Relaxed structures from a DFT study of gaseous Zr(MeCp)Me(OMe); name: methoxo(methyl)(methylcyclopentadienyl)zirconium

They can include metastable forms and fragments. An ion may have rearranged or come apart. Learned potentials proposed many of the starting structures.

The neutral form of Zr(MeCp)Me(OMe) (8 C, 13 H, 1 O and 1 Zr atoms, doublet), relaxed in ωB97X-D3(BJ):
23
pbc="F F F"
Zr 0.61 0.3 0.171
C -0.713 -1.372 -1.072
C -1.671 -0.785 -0.194
C -2.874 0.018 -0.605
C -1.288 -1.101 1.127
C -0.103 -1.889 1.089
C 0.239 -2.075 -0.278
H -0.75 -1.344 -2.162
H -3.174 0.718 0.188
H -2.672 0.602 -1.516
H -3.729 -0.645 -0.815
H -1.802 -0.765 2.029
H 0.414 -2.314 1.949
H 1.096 -2.636 -0.653
C -0.469 2.173 0.836
H -1.122 2.524 0.012
H 0.237 2.995 1.055
H -1.118 2.045 1.721
C 3.821 0.713 -0.587
O 2.469 0.61 -0.252
H 4.386 1.211 0.221
H 3.95 1.303 -1.511
H 4.263 -0.287 -0.751

The cation of Zr(MeCp)Me(OMe) (8 C, 13 H, 1 O and 1 Zr atoms, charge +1, singlet), relaxed in ωB97X-D3(BJ):
23
pbc="F F F"
Zr 0.049 0.537 1.14
C 0.42 -1.744 0.378
C -0.461 -1.119 -0.547
C -0.175 -0.815 -1.991
C -1.691 -0.873 0.14
C -1.558 -1.333 1.473
C -0.248 -1.862 1.626
H 1.443 -2.06 0.165
H -0.667 0.115 -2.313
H 0.904 -0.726 -2.177
H -0.56 -1.63 -2.624
H -2.582 -0.425 -0.3
H -2.329 -1.288 2.245
H 0.165 -2.308 2.534
C -1.43 2.061 0.646
H -1.574 2.252 -0.43
H -0.973 2.982 1.069
H -2.426 1.922 1.1
C 2.79 1.265 -0.464
O 1.625 1.156 0.339
H 3.567 1.804 0.099
H 2.55 1.825 -1.38
H 3.161 0.262 -0.727

The anion of Zr(MeCp)Me(OMe) (8 C, 13 H, 1 O and 1 Zr atoms, charge -1, singlet), relaxed in ωB97X-D3(BJ):
23
pbc="F F F"
Zr 0.639 0.226 0.12
C -0.743 -1.382 -1.07
C -1.711 -0.808 -0.186
C -2.888 0.022 -0.614
C -1.338 -1.095 1.137
C -0.136 -1.863 1.145
C 0.211 -2.072 -0.234
H -0.839 -1.448 -2.153
H -3.293 0.6 0.231
H -2.59 0.738 -1.398
H -3.7 -0.609 -1.019
H -1.848 -0.712 2.023
H 0.331 -2.311 2.02
H 1.083 -2.626 -0.591
C -0.447 2.151 0.81
H -1.176 2.442 0.025
H 0.238 3.009 0.952
H -1.007 2.01 1.754
C 3.871 0.75 -0.597
O 2.544 0.533 -0.298
H 4.421 1.179 0.268
H 3.99 1.455 -1.446
H 4.389 -0.191 -0.878
